Relaxed structures: Pd3Cu5

One point defect at a time was put into Pd3Cu5: Cu vacancy (site 3 of 3); O interstitial. The perfect cell has 32 atoms. Its lattice was held, and the atoms relaxed.

A neutral Cu vacancy (site 3 of 3) in Pd3Cu5 (Cmmm), 32-atom cell, relaxed in r2SCAN:
{"group": "Fmm2", "cell": {"a": 7.684, "b": 15.37, "c": 13.93}, "sites": [["Cu", "4a", 0, 0, 0.1251], ["Cu", "4a", 0, 0, 0.3717], ["Cu", "4a", 0, 0, 0.8734], ["Cu", "8b", 0.25, 0.25, 0.2524], ["Cu", "8c", 0, 0.2476, 0.3764], ["Cu", "8c", 0, 0.2491, 0.6237], ["Cu", "8d", 0.2486, 0, 0.003], ["Cu", "16e", 0.2474, 0.1218, 0.3753], ["Cu", "16e", 0.2477, 0.1282, 0.1252], ["Pd", "8b", 0.25, 0.25, 0.498], ["Pd", "8c", 0, 0.1149, 0.5056], ["Pd", "8c", 0, 0.1205, 0.999], ["Pd", "8c", 0, 0.1289, 0.2492], ["Pd", "8c", 0, 0.1306, 0.7503], ["Pd", "8d", 0.2425, 0, 0.7437]]}

A neutral Cu vacancy (site 3 of 3) in Pd3Cu5 (Cmmm), 32-atom cell, relaxed in PBEsol:
{"group": "Fmm2", "cell": {"a": 7.609, "b": 15.223, "c": 13.964}, "sites": [["Cu", "4a", 0, 0, 0.1275], ["Cu", "4a", 0, 0, 0.375], ["Cu", "4a", 0, 0, 0.6265], ["Cu", "8b", 0.25, 0.25, 0.2479], ["Cu", "8c", 0, 0.2479, 0.1239], ["Cu", "8c", 0, 0.2493, 0.876], ["Cu", "8d", 0.2488, 0, 0.4971], ["Cu", "16e", 0.2476, 0.1279, 0.3748], ["Cu", "16e", 0.2478, 0.1222, 0.1248], ["Pd", "8b", 0.25, 0.25, 0.0017], ["Pd", "8c", 0, 0.1157, 0.9947], ["Pd", "8c", 0, 0.1209, 0.5009], ["Pd", "8c", 0, 0.1284, 0.2506], ["Pd", "8c", 0, 0.1299, 0.7502], ["Pd", "8d", 0.243, 0, 0.7558]]}

A neutral O interstitial in Pd3Cu5 (Cmmm), 32-atom cell, relaxed in r2SCAN:
{"group": "Fmm2", "cell": {"a": 7.684, "b": 15.37, "c": 13.93}, "sites": [["Cu", "4a", 0, 0, 0.2799], ["Cu", "4a", 0, 0, 0.746], ["Cu", "8b", 0.25, 0.25, 0.1209], ["Cu", "8b", 0.25, 0.25, 0.3687], ["Cu", "8c", 0, 0.1225, 0.6188], ["Cu", "8c", 0, 0.1267, 0.8695], ["Cu", "8c", 0, 0.1316, 0.1186], ["Cu", "8c", 0, 0.1343, 0.3726], ["Cu", "8c", 0, 0.2498, 0.9974], ["Cu", "8d", 0.2337, 0, 0.6163], ["Cu", "8d", 0.2371, 0, 0.8712], ["O", "4a", 0, 0, 0.1441], ["Pd", "4a", 0, 0, 0.4843], ["Pd", "4a", 0, 0, 0.9887], ["Pd", "8c", 0, 0.2473, 0.7432], ["Pd", "16e", 0.2491, 0.1208, 0.2464], ["Pd", "16e", 0.2496, 0.1309, 0.4943]]}

A neutral O interstitial in Pd3Cu5 (Cmmm), 32-atom cell, relaxed in PBEsol:
{"group": "Fmm2", "cell": {"a": 7.609, "b": 15.223, "c": 13.964}, "sites": [["Cu", "4a", 0, 0, 0.2544], ["Cu", "4a", 0, 0, 0.7204], ["Cu", "8b", 0.25, 0.25, 0.1313], ["Cu", "8b", 0.25, 0.25, 0.3791], ["Cu", "8c", 0, 0.1231, 0.3813], ["Cu", "8c", 0, 0.1262, 0.1304], ["Cu", "8c", 0, 0.1321, 0.8813], ["Cu", "8c", 0, 0.1342, 0.6275], ["Cu", "8c", 0, 0.2498, 0.0032], ["Cu", "8d", 0.2327, 0, 0.3838], ["Cu", "8d", 0.2359, 0, 0.1286], ["O", "4a", 0, 0, 0.8556], ["Pd", "4a", 0, 0, 0.0092], ["Pd", "4a", 0, 0, 0.516], ["Pd", "8c", 0, 0.2471, 0.2564], ["Pd", "16e", 0.2485, 0.1207, 0.7539], ["Pd", "16e", 0.2497, 0.1306, 0.5057]]}
